Relaxed structures from a DFT study of these cases:
- tetrakis(dimethylamido)molybdenum adsorbed on a full inhibitor layer of (dimethylamino)trimethylsilane (bound by SiMe3(NMe2) → SiC5H14N* + ½ H2; 2.0 per nm²) on bare Mo(110)
- the reaction Mo(NMe2)4 → C8H23MoN4* + H* (by C-H scission; Mo(NMe2)4 = tetrakis(dimethylamido)molybdenum) at a full inhibitor layer of (dimethylamino)trimethylsilane (bound by SiMe3(NMe2) → SiC5H14N* + ½ H2; 2.0 per nm²) on bare Mo(110)
- the reaction [C5H14NSi]* + Mo(NMe2)4 → NMe2* + [C5H14NSi]Mo(NMe2)3* (Mo(NMe2)4 = tetrakis(dimethylamido)molybdenum) at a full inhibitor layer of (dimethylamino)trimethylsilane (bound by SiMe3(NMe2) → SiC5H14N* + ½ H2; 2.0 per nm²) on bare Mo(110)
- the reaction Mo(NMe2)4 → Mo(NMe2)3* + NMe2* (Mo(NMe2)4 = tetrakis(dimethylamido)molybdenum) at a full inhibitor layer of (dimethylamino)trimethylsilane (bound by SiMe3(NMe2) → SiC5H14N* + ½ H2; 2.0 per nm²) on bare Mo(110)
- tetrakis(dimethylamido)molybdenum adsorbed on a full inhibitor layer of (dimethylamino)trimethylsilane (bound by SiMe3(NMe2) → SiC5H14N* + ½ H2; 2.0 per nm²), less one molecule per cell, on bare Mo(110)
- the reaction Mo(NMe2)4 → Mo(NMe2)3* + NMe2* (Mo(NMe2)4 = tetrakis(dimethylamido)molybdenum) at a full inhibitor layer of (dimethylamino)trimethylsilane (bound by SiMe3(NMe2) → SiC5H14N* + ½ H2; 2.0 per nm²), less one molecule per cell, on bare Mo(110)

They can include metastable forms and reference structures, such as a clean host or a free molecule. Learned potentials proposed many of the starting structures, and made any amorphous part.

A slab (C23H66Mo89N7Si3), relaxed in r2SCAN+rVV10 with the first 44 atoms held:
188
Lattice="12.9631 0 0 -6.1003 11.8623 0 0 0 30" pbc="T T F"
Mo 6.482 0 6
Mo 9.15 0.539 6
Mo 11.819 1.078 6
Mo 1.525 1.618 6
Mo 4.194 2.157 6
Mo 6.863 2.696 6
Mo 9.532 3.235 6
Mo -0.762 3.774 6
Mo 1.906 4.314 6
Mo 4.575 4.853 6
Mo 7.244 5.392 6
Mo -3.05 5.931 6
Mo -0.381 6.47 6
Mo 2.288 7.01 6
Mo 4.957 7.549 6
Mo 7.625 8.088 6
Mo -2.669 8.627 6
Mo 0 9.166 6
Mo 2.669 9.706 6
Mo 5.338 10.245 6
Mo -4.957 10.784 6
Mo -2.288 11.323 6
Mo 0 0 8.223
Mo 2.669 0.539 8.223
Mo 5.338 1.078 8.223
Mo 8.007 1.618 8.223
Mo 10.676 2.157 8.223
Mo 0.381 2.696 8.223
Mo 3.05 3.235 8.223
Mo 5.719 3.774 8.223
Mo 8.388 4.314 8.223
Mo -1.906 4.853 8.223
Mo 0.763 5.392 8.223
Mo 3.431 5.931 8.223
Mo 6.1 6.47 8.223
Mo 8.769 7.01 8.223
Mo -1.525 7.549 8.223
Mo 1.144 8.088 8.223
Mo 3.813 8.627 8.223
Mo 6.482 9.166 8.223
Mo -3.813 9.706 8.223
Mo -1.144 10.245 8.223
Mo 1.525 10.784 8.223
Mo 4.194 11.323 8.223
Mo -0.759 3.758 10.427
Mo 4.569 4.838 10.449
Mo 4.959 7.545 10.446
Mo 7.606 8.102 10.438
Mo 6.475 0.003 10.452
Mo 9.147 0.532 10.466
Mo 11.821 1.083 10.455
Mo 1.532 1.623 10.469
Mo 4.191 2.136 10.464
Mo 6.88 2.706 10.473
Mo 9.542 3.244 10.466
Mo 1.895 4.304 10.464
Mo 7.242 5.395 10.47
Mo 9.906 5.915 10.469
Mo -0.386 6.456 10.476
Mo 2.297 7.027 10.454
Mo -2.674 8.619 10.466
Mo 0.002 9.179 10.456
Mo 2.671 9.714 10.468
Mo 5.332 10.227 10.465
Mo -4.947 10.797 10.471
Mo -2.283 11.319 10.45
Mo -0.014 0.025 12.579
Mo 5.34 1.069 12.594
Mo 8.015 1.642 12.566
Mo 10.708 2.224 12.581
Mo 3.022 3.282 12.626
Mo 5.685 3.774 12.58
Mo -1.968 4.894 12.63
Mo 0.775 5.416 12.575
Mo 3.448 5.941 12.57
Mo 6.123 6.438 12.562
Mo 8.756 6.99 12.578
Mo -1.476 7.578 12.632
Mo 1.155 8.094 12.589
Mo 6.486 9.166 12.578
Mo -3.799 9.704 12.576
Mo -1.111 10.216 12.567
Mo 4.164 11.387 12.599
Mo 2.679 0.507 12.69
Mo 0.401 2.684 12.666
Mo 3.813 8.581 12.699
Mo 1.562 10.743 12.682
Mo 8.338 4.244 12.782
C -2.626 6.424 14.318
H -3.593 7.056 14.472
C 1.546 3.128 14.589
C 2.735 11.25 14.585
H 2.647 3.405 14.678
H 3.809 11.622 14.651
H -1.875 7.135 14.765
H 6.1 8.417 14.904
H 12.542 0.077 15.007
H 8.304 0.218 15.073
H 4.901 0.338 15.058
N 2.791 0.496 15.099
H 1.082 3.993 15.09
N 3.998 8.619 15.082
H 5.524 10.094 15.121
N 8.424 4.337 15.221
H 4.294 1.994 15.295
H 4.578 6.597 15.263
H 0.847 8.173 15.269
H -2.668 10.356 15.276
H -4.429 10.56 15.255
H 7.523 2.448 15.449
H 9.295 2.408 15.38
H -1.387 3.369 15.447
H 6.321 4.469 15.363
H 7.153 6.027 15.408
H 2.841 6.874 15.442
C 5.364 9.06 15.426
C 4.124 0.947 15.554
C -3.494 10.988 15.625
Si 1.491 1.622 15.679
Si 9.937 5.235 15.689
C 3.826 7.278 15.68
Si 2.757 9.784 15.72
C 8.438 2.962 15.767
C 7.204 4.99 15.75
C -0.087 0.638 15.889
C 1.141 8.899 16.036
H 12.057 1.315 16.146
H 0.337 9.641 16.076
C -1.664 4.082 16.225
H -0.78 4.698 16.429
H 5.561 8.964 16.502
H 4.239 0.816 16.64
H -3.498 10.979 16.726
H -6.063 11.79 16.714
H 7.178 4.963 16.849
H 3.958 7.319 16.771
H 8.471 2.968 16.868
H 8.809 7.056 17.005
H 1.177 8.382 17.001
H 11.037 3.553 17.146
C 9.546 6.275 17.209
C 1.927 2.104 17.446
C 3.343 10.317 17.434
H 4.25 10.926 17.402
H 2.788 2.771 17.488
H -2.493 6.771 17.524
H 1.077 2.636 17.884
H 3.299 5.155 17.909
H 2.558 10.921 17.9
H 2.17 6.525 17.981
H 2.131 1.238 18.083
H 9.187 5.684 18.055
H 3.526 9.463 18.096
H 5.538 2.794 18.255
H 6.389 6.918 18.403
H 1.632 4.91 18.46
C 2.486 5.601 18.485
H 5.854 8.605 18.588
H 7.675 3.993 18.875
C 6.352 7.764 19.094
C 5.212 3.046 19.276
H 4.122 3.08 19.284
H 7.385 8.077 19.302
N 5.756 4.328 19.688
C 7.202 4.271 19.828
H 5.54 2.229 19.936
N 2.907 5.849 19.851
H 7.593 5.245 20.129
H 1.6 7.501 20.14
N 5.663 7.394 20.319
Mo 4.712 5.719 20.547
H 7.512 3.523 20.572
H 0.95 5.931 20.64
C 1.866 6.537 20.6
H 4.948 9.357 20.702
C 5.494 8.541 21.196
H 6.47 8.942 21.506
H 2.195 6.722 21.625
H 4.946 8.25 22.093
H 2.829 4.113 22.166
N 4.552 5.28 22.427
C 3.577 4.325 22.931
H 6.325 6.241 22.99
H 4.047 3.377 23.232
C 5.588 5.554 23.406
H 6.108 4.637 23.721
H 3.059 4.726 23.814
H 5.163 6.013 24.31

A slab (C23H66Mo89N7Si3), relaxed in r2SCAN+rVV10 with the first 44 atoms held:
188
Lattice="12.9631 0 0 -6.1003 11.8623 0 0 0 30" pbc="T T F"
Mo 6.482 0 6
Mo 9.15 0.539 6
Mo 11.819 1.078 6
Mo 1.525 1.618 6
Mo 4.194 2.157 6
Mo 6.863 2.696 6
Mo 9.532 3.235 6
Mo -0.762 3.774 6
Mo 1.906 4.314 6
Mo 4.575 4.853 6
Mo 7.244 5.392 6
Mo -3.05 5.931 6
Mo -0.381 6.47 6
Mo 2.288 7.01 6
Mo 4.957 7.549 6
Mo 7.625 8.088 6
Mo -2.669 8.627 6
Mo 0 9.166 6
Mo 2.669 9.706 6
Mo 5.338 10.245 6
Mo -4.957 10.784 6
Mo -2.288 11.323 6
Mo 0 0 8.223
Mo 2.669 0.539 8.223
Mo 5.338 1.078 8.223
Mo 8.007 1.618 8.223
Mo 10.676 2.157 8.223
Mo 0.381 2.696 8.223
Mo 3.05 3.235 8.223
Mo 5.719 3.774 8.223
Mo 8.388 4.314 8.223
Mo -1.906 4.853 8.223
Mo 0.763 5.392 8.223
Mo 3.431 5.931 8.223
Mo 6.1 6.47 8.223
Mo 8.769 7.01 8.223
Mo -1.525 7.549 8.223
Mo 1.144 8.088 8.223
Mo 3.813 8.627 8.223
Mo 6.482 9.166 8.223
Mo -3.813 9.706 8.223
Mo -1.144 10.245 8.223
Mo 1.525 10.784 8.223
Mo 4.194 11.323 8.223
Mo -0.759 3.758 10.423
Mo 4.959 7.541 10.449
Mo 7.603 8.098 10.441
Mo -0.003 9.175 10.446
Mo 6.484 0.008 10.455
Mo 9.149 0.54 10.46
Mo 11.825 1.085 10.455
Mo 1.534 1.624 10.471
Mo 4.193 2.14 10.468
Mo 6.879 2.711 10.476
Mo 9.539 3.241 10.475
Mo 1.897 4.306 10.466
Mo 4.57 4.842 10.456
Mo 7.242 5.392 10.474
Mo 9.905 5.913 10.469
Mo -0.387 6.455 10.47
Mo 2.299 7.029 10.456
Mo -2.681 8.617 10.463
Mo 2.676 9.712 10.463
Mo 5.335 10.222 10.458
Mo -4.947 10.798 10.47
Mo -2.283 11.318 10.45
Mo 12.947 0.019 12.588
Mo 5.335 1.076 12.592
Mo 8.038 1.622 12.603
Mo 10.727 2.237 12.583
Mo 3.023 3.287 12.635
Mo 5.691 3.772 12.587
Mo -1.963 4.9 12.624
Mo 0.773 5.421 12.572
Mo 3.445 5.954 12.574
Mo 6.113 6.448 12.586
Mo 8.751 6.988 12.58
Mo -1.475 7.584 12.626
Mo 1.143 8.103 12.575
Mo 6.475 9.155 12.561
Mo -3.81 9.699 12.578
Mo -1.122 10.217 12.558
Mo 1.531 10.747 12.636
Mo 4.177 11.384 12.575
Mo 2.682 0.505 12.683
Mo 0.413 2.687 12.666
Mo 3.789 8.618 12.732
Mo 8.34 4.226 12.796
C -2.6 6.434 14.316
H -3.578 7.04 14.483
C 2.657 11.482 14.459
C 1.557 3.078 14.609
H 3.77 11.72 14.564
H 2.662 3.325 14.705
H -1.855 7.162 14.75
H 8.307 0.512 14.928
H 6.477 11.781 14.904
H 4.881 0.286 15.085
N 2.773 0.441 15.093
H 1.107 3.946 15.114
N 8.473 4.389 15.235
H 5.777 8.31 15.226
N 3.718 8.774 15.151
H -2.67 10.304 15.247
H -4.434 10.493 15.211
H 4.269 1.939 15.297
H 0.468 8.676 15.278
H 5.412 10.039 15.324
H -1.411 3.278 15.362
H 6.387 4.651 15.373
H 7.305 6.159 15.385
H 4.044 6.71 15.394
H 2.339 7.17 15.37
H 9.246 2.434 15.486
C 4.096 0.896 15.567
H 7.478 2.564 15.563
C 5.085 9.052 15.647
C -3.506 10.924 15.595
Si 1.454 1.548 15.662
C 7.298 5.128 15.747
Si 10.02 5.225 15.683
C 3.325 7.469 15.725
Si 2.55 10.071 15.672
C -0.121 0.541 15.772
C 8.419 3.046 15.849
H 11.989 1.2 15.946
C 0.872 9.339 16.047
C -1.609 4.012 16.145
H 0.158 10.164 16.151
H -0.686 4.584 16.285
H 6.826 11.724 16.629
H 4.192 0.776 16.656
H 4.414 3.781 16.656
H 5.132 8.993 16.744
H -3.521 10.896 16.696
H 7.281 5.124 16.846
H 3.33 7.499 16.826
H 8.464 3.107 16.948
H 3.279 5.099 16.97
H 0.909 8.802 17
H 11.123 3.509 17.089
H 5.024 5.371 17.119
H 9.005 7.034 17.112
C 4.217 4.65 17.298
C 9.718 6.219 17.254
C 3.134 10.731 17.341
H 4.093 11.251 17.281
C 1.773 1.936 17.479
H 0.63 6.405 17.485
H -2.292 6.664 17.559
H 2.602 2.62 17.666
H 2.391 11.454 17.693
H 0.869 2.4 17.89
H 1.244 4.794 17.9
H 1.947 1.022 18.057
H 9.369 5.6 18.086
H 3.212 9.953 18.106
C 0.824 5.71 18.317
H 5.04 2.365 18.493
N 4.129 4.258 18.696
H 6.172 3.68 18.849
H -0.148 5.468 18.772
H 4.089 8.015 19.011
C 5.161 3.3 19.059
H 0.987 8.262 19.153
N 1.745 6.293 19.277
H 5.833 7.814 19.28
C 4.854 7.889 19.778
C 1.184 7.482 19.901
Mo 3.275 5.37 20.03
H 5.096 3.062 20.123
H 2.307 2.605 20.282
H 0.231 7.27 20.408
H 4.87 8.797 20.397
N 4.558 6.714 20.582
H 1.884 7.888 20.634
H 6.581 6.377 21.135
C 2.139 2.935 21.308
H 1.055 2.931 21.499
N 2.724 4.251 21.515
C 5.582 6.479 21.584
H 2.592 2.197 21.985
H 5.359 5.568 22.142
H 5.631 7.314 22.298
C 2.485 4.742 22.859
H 2.892 5.749 22.97
H 1.413 4.772 23.1
H 2.968 4.095 23.605

A slab (C15H42Mo88N3Si3), relaxed in r2SCAN+rVV10 with the first 44 atoms held:
151
Lattice="12.9631 0 0 -6.1003 11.8623 0 0 0 25" pbc="T T F"
Mo 6.482 0 6
Mo 9.15 0.539 6
Mo 11.819 1.078 6
Mo 1.525 1.618 6
Mo 4.194 2.157 6
Mo 6.863 2.696 6
Mo 9.532 3.235 6
Mo -0.762 3.774 6
Mo 1.906 4.314 6
Mo 4.575 4.853 6
Mo 7.244 5.392 6
Mo -3.05 5.931 6
Mo -0.381 6.47 6
Mo 2.288 7.01 6
Mo 4.957 7.549 6
Mo 7.625 8.088 6
Mo -2.669 8.627 6
Mo 0 9.166 6
Mo 2.669 9.706 6
Mo 5.338 10.245 6
Mo -4.957 10.784 6
Mo -2.288 11.323 6
Mo 0 0 8.223
Mo 2.669 0.539 8.223
Mo 5.338 1.078 8.223
Mo 8.007 1.618 8.223
Mo 10.676 2.157 8.223
Mo 0.381 2.696 8.223
Mo 3.05 3.235 8.223
Mo 5.719 3.774 8.223
Mo 8.388 4.314 8.223
Mo -1.906 4.853 8.223
Mo 0.763 5.392 8.223
Mo 3.431 5.931 8.223
Mo 6.1 6.47 8.223
Mo 8.769 7.01 8.223
Mo -1.525 7.549 8.223
Mo 1.144 8.088 8.223
Mo 3.813 8.627 8.223
Mo 6.482 9.166 8.223
Mo -3.813 9.706 8.223
Mo -1.144 10.245 8.223
Mo 1.525 10.784 8.223
Mo 4.194 11.323 8.223
Mo -0.758 3.756 10.429
Mo 4.96 7.545 10.446
Mo 7.606 8.1 10.437
Mo 6.478 0.004 10.454
Mo 9.148 0.533 10.468
Mo 11.82 1.083 10.456
Mo 1.532 1.622 10.469
Mo 4.192 2.136 10.461
Mo 6.88 2.706 10.474
Mo 9.54 3.243 10.467
Mo 1.896 4.306 10.462
Mo 4.572 4.84 10.45
Mo 7.244 5.395 10.469
Mo 9.907 5.914 10.469
Mo -0.386 6.456 10.475
Mo 2.298 7.028 10.457
Mo -2.674 8.619 10.463
Mo 0.001 9.178 10.453
Mo 2.673 9.714 10.468
Mo 5.332 10.225 10.466
Mo -4.947 10.797 10.47
Mo -2.284 11.319 10.451
Mo -0.012 0.021 12.581
Mo 5.335 1.07 12.593
Mo 8.021 1.64 12.573
Mo 10.715 2.223 12.585
Mo 3.021 3.287 12.613
Mo 5.684 3.781 12.576
Mo -1.971 4.896 12.628
Mo 0.772 5.415 12.575
Mo 3.45 5.953 12.57
Mo 6.12 6.448 12.57
Mo 8.752 6.994 12.576
Mo -1.478 7.58 12.631
Mo 1.15 8.099 12.584
Mo 6.483 9.166 12.575
Mo -3.802 9.706 12.576
Mo -1.118 10.217 12.564
Mo 4.17 11.386 12.602
Mo 2.67 0.51 12.692
Mo 0.403 2.682 12.663
Mo 3.811 8.592 12.718
Mo 1.554 10.741 12.672
Mo 8.337 4.24 12.785
C -2.631 6.43 14.316
H -3.596 7.06 14.474
C 1.556 3.171 14.57
C 2.705 11.297 14.556
H 3.795 11.619 14.638
H 2.653 3.468 14.652
H -1.878 7.141 14.761
H 8.304 0.287 15.041
H 4.927 0.362 15.001
H 12.585 0.15 15.107
N 2.82 0.548 15.102
H 1.084 4.039 15.06
H 6.001 8.365 15.052
N 3.903 8.637 15.125
H 4.344 2.03 15.243
N 8.42 4.352 15.217
H 0.695 8.331 15.244
H 4.407 6.596 15.328
H 5.483 10.052 15.252
H -2.659 10.402 15.288
H -4.416 10.627 15.314
H 9.26 2.414 15.414
H -1.406 3.346 15.4
H 6.319 4.528 15.358
H 7.183 6.069 15.386
H 2.67 6.926 15.374
C 4.17 0.987 15.514
H 7.489 2.482 15.478
C 5.267 9.024 15.546
Si 1.544 1.695 15.705
C 7.212 5.036 15.739
Si 9.944 5.231 15.683
C 3.645 7.295 15.695
Si 2.679 9.846 15.716
C -3.467 11.049 15.652
C 8.41 2.987 15.788
C -0.028 0.718 15.978
C 1.049 8.992 16.043
C -1.659 4.063 16.183
H 0.277 9.758 16.17
H 12.125 1.397 16.251
H -0.765 4.669 16.367
H 4.319 0.861 16.596
H 5.397 8.92 16.632
H 0.117 0.017 16.807
H 7.192 5.022 16.837
H 3.691 7.316 16.794
H -3.44 11.055 16.752
H 8.442 3.015 16.888
H 1.111 8.413 16.971
H 11.058 3.538 17.11
H 8.849 7.035 17.053
C 9.58 6.243 17.228
C 2.049 2.249 17.433
H 2.947 2.87 17.429
C 3.246 10.437 17.414
H 4.161 11.031 17.367
H -2.451 6.719 17.547
H 2.463 11.074 17.836
H 1.238 2.851 17.854
H 2.217 1.411 18.116
H 9.226 5.63 18.062
H 3.407 9.616 18.119

A slab (C23H66Mo89N7Si3), relaxed in r2SCAN+rVV10 with the first 44 atoms held:
188
Lattice="12.9631 0 0 -6.1003 11.8623 0 0 0 30" pbc="T T F"
Mo 6.482 0 6
Mo 9.15 0.539 6
Mo 11.819 1.078 6
Mo 1.525 1.618 6
Mo 4.194 2.157 6
Mo 6.863 2.696 6
Mo 9.532 3.235 6
Mo -0.762 3.774 6
Mo 1.906 4.314 6
Mo 4.575 4.853 6
Mo 7.244 5.392 6
Mo -3.05 5.931 6
Mo -0.381 6.47 6
Mo 2.288 7.01 6
Mo 4.957 7.549 6
Mo 7.625 8.088 6
Mo -2.669 8.627 6
Mo 0 9.166 6
Mo 2.669 9.706 6
Mo 5.338 10.245 6
Mo -4.957 10.784 6
Mo -2.288 11.323 6
Mo 0 0 8.223
Mo 2.669 0.539 8.223
Mo 5.338 1.078 8.223
Mo 8.007 1.618 8.223
Mo 10.676 2.157 8.223
Mo 0.381 2.696 8.223
Mo 3.05 3.235 8.223
Mo 5.719 3.774 8.223
Mo 8.388 4.314 8.223
Mo -1.906 4.853 8.223
Mo 0.763 5.392 8.223
Mo 3.431 5.931 8.223
Mo 6.1 6.47 8.223
Mo 8.769 7.01 8.223
Mo -1.525 7.549 8.223
Mo 1.144 8.088 8.223
Mo 3.813 8.627 8.223
Mo 6.482 9.166 8.223
Mo -3.813 9.706 8.223
Mo -1.144 10.245 8.223
Mo 1.525 10.784 8.223
Mo 4.194 11.323 8.223
Mo 6.487 0.002 10.449
Mo 11.826 1.087 10.446
Mo -0.735 3.784 10.446
Mo 4.579 4.846 10.433
Mo 4.955 7.539 10.45
Mo 7.603 8.099 10.429
Mo 5.338 10.228 10.433
Mo -2.28 11.305 10.45
Mo 9.151 0.543 10.452
Mo 1.54 1.619 10.472
Mo 4.174 2.125 10.473
Mo 6.877 2.71 10.458
Mo 9.544 3.245 10.468
Mo 1.905 4.317 10.468
Mo 7.243 5.393 10.46
Mo 9.906 5.907 10.467
Mo -0.395 6.463 10.488
Mo 2.281 7.011 10.482
Mo -2.675 8.609 10.466
Mo -0.011 9.172 10.455
Mo 2.676 9.708 10.466
Mo -4.932 10.798 10.469
Mo 5.335 1.076 12.579
Mo 8.028 1.609 12.599
Mo 10.733 2.24 12.601
Mo 0.383 2.665 12.619
Mo 3.091 3.258 12.601
Mo 5.687 3.771 12.554
Mo -1.979 4.889 12.645
Mo 3.451 5.941 12.599
Mo 6.106 6.451 12.572
Mo 8.76 6.984 12.563
Mo -1.505 7.558 12.639
Mo 1.148 8.122 12.609
Mo 6.467 9.173 12.553
Mo -3.834 9.694 12.558
Mo -1.138 10.244 12.559
Mo 1.543 10.752 12.634
Mo 4.2 11.396 12.551
Mo 6.815 11.856 12.559
Mo 3.828 8.658 12.722
Mo 2.69 0.52 12.797
Mo 8.297 4.236 12.762
Mo 0.765 5.424 12.831
H 1.969 6.668 13.683
C 2.061 2.18 14.342
H 9.881 0.181 14.435
C -2.713 6.275 14.372
C 2.701 11.64 14.384
H 9.289 6.902 14.508
H 1.002 2.512 14.584
H 2.689 3.087 14.599
H -1.972 6.97 14.844
H 8.264 0.624 14.852
H 6.146 8.768 14.952
H -1.631 9.966 14.991
N 8.085 4.446 15.148
H 6.067 5.066 15.143
N 4.057 9.056 15.09
H -3.915 9.303 15.054
H 5.633 10.478 15.056
C 0.407 5.227 15.169
H 7.233 6.401 15.177
H 10.95 2.783 15.348
H 0.254 4.148 15.304
H -0.545 5.73 15.327
N -3.244 11.3 15.265
H -1.153 11.653 15.286
H 6.767 2.825 15.411
H 0.831 8.807 15.411
C 5.43 9.469 15.425
H 8.484 2.411 15.54
H 4.583 7.056 15.458
H -5.176 10.481 15.451
H 3.234 5.136 15.551
C 7.028 5.396 15.561
H 2.843 7.384 15.558
C -4.143 10.209 15.642
C -1.874 10.882 15.561
Si 9.737 4.993 15.663
Si 2.845 10.291 15.654
Si 2.403 1.069 15.798
C 7.737 3.162 15.788
C 3.829 7.776 15.792
H -0.02 0.687 16.146
H 4.631 2.078 16.188
C 10.732 3.487 16.157
N 1.293 5.693 16.214
C 1.275 9.457 16.169
H 2.308 3.864 16.384
C 2.512 4.937 16.358
H 0.548 10.238 16.405
H 5.611 9.43 16.509
H -1.276 3.816 16.568
H -1.757 10.634 16.626
H 6.94 5.44 16.655
H -4.024 9.939 16.705
C 0.818 0.976 16.789
C 3.823 1.722 16.834
H -0.981 8.178 16.84
H 7.683 3.268 16.883
H 3.903 7.909 16.88
H 10.196 2.964 16.955
H 4.417 11.683 17.05
H 1.462 8.876 17.077
H 0.59 1.977 17.171
H 8.951 6.823 17.206
C 3.538 11.058 17.23
H 3.022 5.2 17.304
C 9.489 5.877 17.303
H 4.229 0.95 17.493
H 3.504 2.554 17.463
H 0.863 0.287 17.637
H -2.491 6.086 17.728
H 2.767 11.696 17.674
C -1.196 8.256 17.905
H 8.948 5.247 18.016
H -2.284 8.247 18.046
H 3.8 10.303 17.977
Mo 1.01 6.203 18.061
H -0.832 9.232 18.262
H 4.091 6.179 18.565
N -0.571 7.167 18.634
H -0.76 2.972 18.901
N 2.398 7.402 18.913
H -1.462 4.597 18.959
N 0.642 4.557 19.046
H 1.64 2.683 19.168
C -0.658 3.973 19.345
H 2.678 4.118 19.34
C 3.709 6.908 19.282
H 4.437 7.734 19.314
H 1.09 8.943 19.507
C 1.695 3.705 19.572
C 2.001 8.447 19.839
H 2.79 9.21 19.904
H -2.144 6.878 20.018
C -1.073 7.124 20.002
H 3.715 6.434 20.278
H -0.795 3.859 20.431
H -0.957 8.101 20.492
H -0.533 6.381 20.587
H 1.619 3.623 20.666
H 1.835 8.074 20.865

A slab (C23H66Mo89N7Si3), relaxed in r2SCAN+rVV10 with the first 44 atoms held:
188
Lattice="12.9631 0 0 -6.1003 11.8623 0 0 0 30" pbc="T T F"
Mo 6.482 0 6
Mo 9.15 0.539 6
Mo 11.819 1.078 6
Mo 1.525 1.618 6
Mo 4.194 2.157 6
Mo 6.863 2.696 6
Mo 9.532 3.235 6
Mo -0.762 3.774 6
Mo 1.906 4.314 6
Mo 4.575 4.853 6
Mo 7.244 5.392 6
Mo -3.05 5.931 6
Mo -0.381 6.47 6
Mo 2.288 7.01 6
Mo 4.957 7.549 6
Mo 7.625 8.088 6
Mo -2.669 8.627 6
Mo 0 9.166 6
Mo 2.669 9.706 6
Mo 5.338 10.245 6
Mo -4.957 10.784 6
Mo -2.288 11.323 6
Mo 0 0 8.223
Mo 2.669 0.539 8.223
Mo 5.338 1.078 8.223
Mo 8.007 1.618 8.223
Mo 10.676 2.157 8.223
Mo 0.381 2.696 8.223
Mo 3.05 3.235 8.223
Mo 5.719 3.774 8.223
Mo 8.388 4.314 8.223
Mo -1.906 4.853 8.223
Mo 0.763 5.392 8.223
Mo 3.431 5.931 8.223
Mo 6.1 6.47 8.223
Mo 8.769 7.01 8.223
Mo -1.525 7.549 8.223
Mo 1.144 8.088 8.223
Mo 3.813 8.627 8.223
Mo 6.482 9.166 8.223
Mo -3.813 9.706 8.223
Mo -1.144 10.245 8.223
Mo 1.525 10.784 8.223
Mo 4.194 11.323 8.223
Mo 6.486 -0.001 10.447
Mo 11.827 1.089 10.447
Mo -0.732 3.788 10.449
Mo 4.578 4.844 10.431
Mo 7.605 8.099 10.428
Mo 5.338 10.229 10.432
Mo -2.281 11.306 10.449
Mo 9.151 0.541 10.452
Mo 1.54 1.62 10.471
Mo 4.174 2.124 10.472
Mo 6.877 2.707 10.456
Mo 9.547 3.246 10.465
Mo 1.904 4.317 10.47
Mo 7.243 5.394 10.458
Mo 9.907 5.909 10.467
Mo -0.395 6.463 10.491
Mo 2.278 7.007 10.486
Mo 4.954 7.539 10.451
Mo -2.674 8.609 10.465
Mo -0.012 9.171 10.455
Mo 2.675 9.706 10.467
Mo -4.931 10.798 10.468
Mo 5.68 3.768 12.548
Mo 4.197 11.397 12.549
Mo 5.335 1.076 12.578
Mo 8.023 1.608 12.589
Mo 10.73 2.244 12.598
Mo 0.385 2.669 12.623
Mo 3.09 3.256 12.602
Mo 3.444 5.938 12.601
Mo 6.108 6.451 12.564
Mo 8.765 6.985 12.564
Mo -1.502 7.554 12.645
Mo 1.147 8.116 12.611
Mo 6.465 9.177 12.552
Mo -3.834 9.693 12.558
Mo -1.137 10.244 12.553
Mo 1.549 10.751 12.637
Mo 6.815 11.859 12.556
Mo 8.294 4.237 12.744
Mo -1.971 4.893 12.65
Mo 3.827 8.655 12.713
Mo 2.691 0.52 12.799
Mo 0.765 5.423 12.872
H 1.981 6.69 13.699
C 2.063 2.187 14.348
H 9.892 0.177 14.447
C -2.722 6.252 14.384
C 2.728 11.607 14.404
H 9.284 6.887 14.515
H 1.006 2.524 14.589
H 2.691 3.088 14.619
H 8.269 0.577 14.871
H -1.981 6.926 14.88
H 6.199 8.795 14.898
H -1.621 9.978 14.947
H -3.87 9.285 15.03
H 5.648 10.498 15.008
N 8.048 4.413 15.108
H 6.033 5.042 15.097
H 7.208 6.372 15.147
N 4.108 9.036 15.092
H 10.794 2.687 15.245
N -3.236 11.296 15.234
C 0.481 5.246 15.256
H 4.666 7.025 15.305
H 0.549 9.596 15.283
H -1.145 11.668 15.258
H 6.716 2.803 15.372
H 0.338 4.163 15.387
H 3.193 5.118 15.379
H -0.48 5.739 15.419
C 5.478 9.486 15.385
H -5.154 10.447 15.416
H 8.428 2.373 15.494
C 6.994 5.365 15.522
C -1.861 10.891 15.526
Si 9.703 4.942 15.636
H 2.958 7.339 15.627
C -4.119 10.192 15.612
C 7.691 3.13 15.746
Si 2.884 10.255 15.668
Si 2.385 1.053 15.788
C 3.962 7.729 15.76
H -0.037 0.63 16.044
C 10.685 3.408 16.062
C 1.262 9.455 16.1
H 4.61 2.034 16.252
C 2.648 5.006 16.332
N 1.385 5.723 16.302
H 1.316 8.377 16.273
H -1.273 3.693 16.373
H 2.48 3.933 16.472
H 5.694 9.452 16.463
H 6.897 5.4 16.616
H -1.735 10.631 16.587
C 0.77 0.929 16.723
H -4 9.927 16.676
H 7.642 3.233 16.841
H 4.189 7.805 16.832
H -0.939 8.169 16.758
C 3.781 1.677 16.871
H 10.205 2.909 16.91
H 0.862 9.931 17.001
H 4.45 11.687 17.001
H 0.515 1.928 17.089
H 3.287 5.37 17.144
H 8.873 6.708 17.216
C 3.594 11.045 17.228
C 9.429 5.771 17.297
H 4.16 0.888 17.525
H 3.46 2.504 17.504
H 0.788 0.242 17.572
H -2.561 5.989 17.743
H 2.821 11.679 17.673
H -2.386 8.217 17.778
C -1.288 8.211 17.79
H 8.886 5.112 17.982
H 3.907 10.329 17.993
Mo 0.785 6.005 18.142
H 2.541 8.406 18.053
H -0.965 9.167 18.231
N -0.791 7.079 18.542
H -0.899 2.644 18.722
H -1.621 4.264 18.783
N 0.471 4.26 18.947
H 1.549 2.432 19.024
C 2.692 8.109 19.088
C -0.822 3.639 19.181
H 2.51 3.899 19.307
N 2.126 6.798 19.325
H 3.775 8.119 19.289
C 1.54 3.43 19.481
H 2.235 8.878 19.731
H -2.426 6.947 19.873
C -1.334 7.073 19.892
H -0.992 3.512 20.261
H -1.118 8.014 20.418
H -0.91 6.251 20.472
H 1.422 3.283 20.566
C 2.222 6.467 20.739
H 1.727 5.523 20.953
H 3.274 6.381 21.048
H 1.765 7.247 21.366
